Relaxed structures: Cs2CaI4

Films of Cs2CaI4 with (100) faces were cut to different thicknesses. Each has the bulk's composition, and bare surfaces. Indices refer to the conventional cell of the ordered crystal (I4/mmm). The in-plane lattice was held at the bulk's, and all atoms relaxed.

Cs2CaI4 (I4/mmm), relaxed in r2SCAN+D3(BJ):
{"group": "I4/mmm", "cell": {"a": 6.074, "c": 19.138}, "sites": [["Ca", "2a", 0, 0, 0], ["Cs", "4e", 0, 0, 0.3602], ["I", "4c", 0, 0.5, 0], ["I", "4e", 0, 0, 0.1629]]}

The (100) surface of Cs2CaI4 (I4/mmm), 6.0 Å film, relaxed in HSE06:
14
Lattice="19.3214 0 0 0 6.1653 0 0 0 16.0196" pbc="T T F"
I 0 0 6.058
I 9.661 0 6.334
I 6.579 3.083 6.771
I 12.742 3.083 6.771
Cs 2.733 3.083 6.909
Ca 9.661 3.083 6.926
Cs 16.588 3.083 6.909
Ca 0 0 9.094
Cs 6.928 0 9.11
Cs 12.394 0 9.11
I 3.082 0 9.249
I 16.24 0 9.249
I 0 3.083 9.686
I 9.661 3.083 9.961

The (100) surface of Cs2CaI4 (I4/mmm), 6.0 Å film, relaxed in PBEsol:
14
Lattice="18.8855 0 0 0 6.0393 0 0 0 16.0196" pbc="T T F"
I 0 0 6.163
I 9.443 0 6.256
I 6.395 3.02 6.761
I 12.491 3.02 6.761
Ca 9.443 3.02 6.855
Cs 2.634 3.02 6.98
Cs 16.252 3.02 6.98
Cs 6.809 0 9.04
Cs 12.077 0 9.04
Ca 0 0 9.165
I 3.048 0 9.259
I 15.837 0 9.259
I 0 3.02 9.763
I 9.443 3.02 9.856

The (100) surface of Cs2CaI4 (I4/mmm), 6.0 Å film, relaxed in r2SCAN:
14
Lattice="19.3002 0 0 0 6.1296 0 0 0 16.0196" pbc="T T F"
I 0 0 6.079
I 9.65 0 6.308
I 6.563 3.065 6.775
I 12.738 3.065 6.775
Cs 2.716 3.065 6.891
Ca 9.65 3.065 6.903
Cs 16.585 3.065 6.891
Ca 0 0 9.117
Cs 6.934 0 9.128
Cs 12.366 0 9.128
I 3.087 0 9.244
I 16.213 0 9.244
I 0 3.065 9.711
I 9.65 3.065 9.941

The (100) surface of Cs2CaI4 (I4/mmm), 9.1 Å film, relaxed in HSE06:
21
Lattice="19.3214 0 0 0 6.1653 0 0 0 19.0392" pbc="T T F"
I 9.661 0 6.131
I 0 0 6.383
Ca 9.661 3.083 6.487
I 6.567 3.083 6.668
I 12.754 3.083 6.668
Cs 2.809 3.083 6.848
Cs 16.513 3.083 6.848
Ca 0 0 9.52
I 3.142 0 9.52
Cs 7.066 0 9.52
Cs 12.256 0 9.52
I 16.18 0 9.52
I 0 3.083 9.52
I 9.661 3.083 9.52
Cs 2.809 3.083 12.191
Cs 16.513 3.083 12.191
I 6.567 3.083 12.371
I 12.754 3.083 12.371
Ca 9.661 3.083 12.552
I 0 0 12.656
I 9.661 0 12.908

The (100) surface of Cs2CaI4 (I4/mmm), 9.1 Å film, relaxed in PBEsol:
21
Lattice="18.8855 0 0 0 6.0393 0 0 0 19.0392" pbc="T T F"
I 9.443 0 6.215
I 0 0 6.429
Ca 9.443 3.02 6.538
I 6.393 3.02 6.785
I 12.492 3.02 6.785
Cs 2.723 3.02 6.917
Cs 16.163 3.02 6.917
Ca 0 0 9.52
I 3.092 0 9.52
Cs 6.93 0 9.52
Cs 11.955 0 9.52
I 15.793 0 9.52
I 0 3.02 9.52
I 9.443 3.02 9.52
Cs 2.723 3.02 12.122
Cs 16.163 3.02 12.122
I 6.393 3.02 12.255
I 12.492 3.02 12.255
Ca 9.443 3.02 12.502
I 0 0 12.61
I 9.443 0 12.825

The (100) surface of Cs2CaI4 (I4/mmm), 9.1 Å film, relaxed in r2SCAN:
21
Lattice="19.3002 0 0 0 6.1296 0 0 0 19.0392" pbc="T T F"
I 9.65 0 6.141
I 0 0 6.382
Ca 9.65 3.065 6.499
I 6.551 3.065 6.709
I 12.749 3.065 6.709
Cs 2.792 3.065 6.852
Cs 16.508 3.065 6.852
Ca 0 0 9.52
I 3.145 0 9.52
Cs 7.064 0 9.52
Cs 12.236 0 9.52
I 16.155 0 9.52
I 0 3.065 9.52
I 9.65 3.065 9.52
Cs 2.792 3.065 12.188
Cs 16.508 3.065 12.188
I 6.551 3.065 12.33
I 12.749 3.065 12.33
Ca 9.65 3.065 12.54
I 0 0 12.657
I 9.65 0 12.898

The (100) surface of Cs2CaI4 (I4/mmm), 12.1 Å film, relaxed in HSE06:
28
Lattice="19.3214 0 0 0 6.1653 0 0 0 22.0587" pbc="T T F"
I 9.661 0 6.15
I 0 0 6.188
Ca 9.661 3.083 6.581
I 6.58 3.083 6.66
I 12.741 3.083 6.66
Cs 2.77 3.083 6.882
Cs 16.552 3.083 6.882
Cs 7.001 0 9.223
Cs 12.32 0 9.223
Ca 0 0 9.27
I 3.133 0 9.35
I 16.188 0 9.35
I 0 3.083 9.594
I 9.661 3.083 9.627
I 0 0 12.432
I 9.661 0 12.465
I 6.527 3.083 12.708
I 12.794 3.083 12.708
Cs 2.659 3.083 12.835
Ca 9.661 3.083 12.789
Cs 16.662 3.083 12.835
Cs 6.891 0 15.177
Cs 12.43 0 15.177
I 3.08 0 15.399
I 16.241 0 15.399
Ca 0 0 15.478
I 0 3.083 15.909
I 9.661 3.083 15.87

The (100) surface of Cs2CaI4 (I4/mmm), 12.1 Å film, relaxed in PBEsol:
28
Lattice="18.8855 0 0 0 6.0393 0 0 0 22.0587" pbc="T T F"
I 9.443 0 6.22
I 0 0 6.291
Ca 9.443 3.02 6.633
I 6.401 3.02 6.786
I 12.485 3.02 6.786
Cs 2.683 3.02 7.011
Cs 16.203 3.02 7.011
Ca 0 0 9.327
Cs 6.868 0 9.269
Cs 12.018 0 9.269
I 3.085 0 9.423
I 15.801 0 9.423
I 9.443 3.02 9.632
I 0 3.02 9.691
I 0 0 12.427
I 9.443 0 12.368
I 6.358 3.02 12.635
I 12.527 3.02 12.635
Ca 9.443 3.02 12.731
Cs 2.575 3.02 12.789
Cs 16.31 3.02 12.789
Cs 6.76 0 15.048
Cs 12.125 0 15.048
I 3.042 0 15.273
I 15.844 0 15.273
Ca 0 0 15.426
I 0 3.02 15.838
I 9.443 3.02 15.767

The (100) surface of Cs2CaI4 (I4/mmm), 12.1 Å film, relaxed in r2SCAN:
28
Lattice="19.3002 0 0 0 6.1296 0 0 0 22.0587" pbc="T T F"
I 0 0 6.22
I 9.65 0 6.168
Ca 9.65 3.065 6.588
I 6.562 3.065 6.71
I 12.739 3.065 6.71
Cs 2.766 3.065 6.903
Cs 16.534 3.065 6.903
Ca 0 0 9.298
Cs 7.005 0 9.298
Cs 12.295 0 9.298
I 3.137 0 9.416
I 16.163 0 9.416
I 0 3.065 9.604
I 9.65 3.065 9.623
I 0 0 12.436
I 9.65 0 12.455
I 6.513 3.065 12.643
I 12.787 3.065 12.643
Cs 2.645 3.065 12.761
Ca 9.65 3.065 12.76
Cs 16.656 3.065 12.761
Cs 6.884 0 15.156
Cs 12.416 0 15.156
I 3.088 0 15.348
I 16.212 0 15.348
Ca 0 0 15.471
I 9.65 3.065 15.839
I 0 3.065 15.891

The (100) surface of Cs2CaI4 (I4/mmm), 15.1 Å film, relaxed in HSE06:
35
Lattice="19.3214 0 0 0 6.1653 0 0 0 25.0783" pbc="T T F"
I 9.661 0 6.052
I 0 0 6.28
Ca 9.661 3.083 6.436
I 6.571 3.083 6.605
I 12.751 3.083 6.605
Cs 2.793 3.083 6.893
Cs 16.529 3.083 6.893
Cs 7.028 0 9.309
Cs 12.294 0 9.309
Ca 0 0 9.372
I 3.13 0 9.455
I 16.191 0 9.455
I 9.661 3.083 9.47
I 0 3.083 9.59
I 0 0 12.539
I 9.661 0 12.539
Cs 2.75 3.083 12.539
I 6.537 3.083 12.539
Ca 9.661 3.083 12.539
I 12.785 3.083 12.539
Cs 16.572 3.083 12.539
I 0 3.083 15.488
I 3.13 0 15.623
I 16.191 0 15.623
I 9.661 3.083 15.609
Ca 0 0 15.706
Cs 7.028 0 15.769
Cs 12.294 0 15.769
Cs 2.793 3.083 18.185
Cs 16.529 3.083 18.185
I 6.571 3.083 18.473
I 12.751 3.083 18.473
Ca 9.661 3.083 18.642
I 0 0 18.798
I 9.661 0 19.026

The (100) surface of Cs2CaI4 (I4/mmm), 15.1 Å film, relaxed in PBEsol:
35
Lattice="18.8855 0 0 0 6.0393 0 0 0 25.0783" pbc="T T F"
I 9.443 0 6.196
I 0 0 6.39
Ca 9.443 3.02 6.543
I 6.396 3.02 6.785
I 12.489 3.02 6.785
Cs 2.707 3.02 7.04
Cs 16.179 3.02 7.04
Ca 0 0 9.434
Cs 6.892 0 9.404
Cs 11.993 0 9.404
I 3.082 0 9.538
I 15.803 0 9.538
I 9.443 3.02 9.529
I 0 3.02 9.688
I 0 0 12.539
I 9.443 0 12.539
Cs 2.67 3.02 12.539
I 6.368 3.02 12.539
Ca 9.443 3.02 12.539
I 12.517 3.02 12.539
Cs 16.216 3.02 12.539
I 0 3.02 15.39
I 3.082 0 15.541
I 15.803 0 15.541
I 9.443 3.02 15.549
Ca 0 0 15.644
Cs 6.892 0 15.675
Cs 11.993 0 15.675
Cs 2.707 3.02 18.039
Cs 16.179 3.02 18.039
I 6.396 3.02 18.293
I 12.489 3.02 18.293
Ca 9.443 3.02 18.535
I 0 0 18.689
I 9.443 0 18.882

The (100) surface of Cs2CaI4 (I4/mmm), 15.1 Å film, relaxed in r2SCAN:
35
Lattice="19.3002 0 0 0 6.1296 0 0 0 25.0783" pbc="T T F"
I 9.65 0 6.082
I 0 0 6.301
Ca 9.65 3.065 6.462
I 6.554 3.065 6.665
I 12.746 3.065 6.665
Cs 2.781 3.065 6.914
Cs 16.519 3.065 6.914
Ca 0 0 9.389
Cs 7.024 0 9.366
Cs 12.276 0 9.366
I 3.136 0 9.494
I 16.164 0 9.494
I 9.65 3.065 9.488
I 0 3.065 9.607
I 0 0 12.539
I 9.65 0 12.539
Cs 2.733 3.065 12.539
I 6.521 3.065 12.539
Ca 9.65 3.065 12.539
I 12.779 3.065 12.539
Cs 16.567 3.065 12.539
I 0 3.065 15.472
I 3.136 0 15.585
I 16.164 0 15.585
I 9.65 3.065 15.591
Ca 0 0 15.689
Cs 7.024 0 15.713
Cs 12.276 0 15.713
Cs 2.781 3.065 18.165
Cs 16.519 3.065 18.165
I 6.554 3.065 18.414
I 12.746 3.065 18.414
Ca 9.65 3.065 18.616
I 0 0 18.778
I 9.65 0 18.997

The (100) surface of Cs2CaI4 (I4/mmm), 15.1 Å film, relaxed in r2SCAN+D3(BJ):
35
Lattice="19.1479 0 0 0 6.0729 0 0 0 25.0783" pbc="T T F"
I 9.574 0 6.084
I 0 0 6.329
Ca 9.574 3.036 6.492
I 6.485 3.036 6.736
I 12.663 3.036 6.736
Cs 2.751 3.036 6.948
Cs 16.397 3.036 6.948
Ca 0 0 9.414
Cs 6.964 0 9.417
Cs 12.184 0 9.417
I 3.126 0 9.543
I 16.022 0 9.543
I 9.574 3.036 9.507
I 0 3.036 9.638
I 0 0 12.539
I 9.574 0 12.539
Cs 2.71 3.036 12.539
I 6.455 3.036 12.539
Ca 9.574 3.036 12.539
I 12.693 3.036 12.539
Cs 16.438 3.036 12.539
I 0 3.036 15.44
I 3.126 0 15.536
I 16.022 0 15.536
I 9.574 3.036 15.572
Ca 0 0 15.664
Cs 6.964 0 15.661
Cs 12.184 0 15.661
Cs 2.751 3.036 18.13
Cs 16.397 3.036 18.13
I 6.485 3.036 18.342
I 12.663 3.036 18.342
Ca 9.574 3.036 18.586
I 0 0 18.749
I 9.574 0 18.994
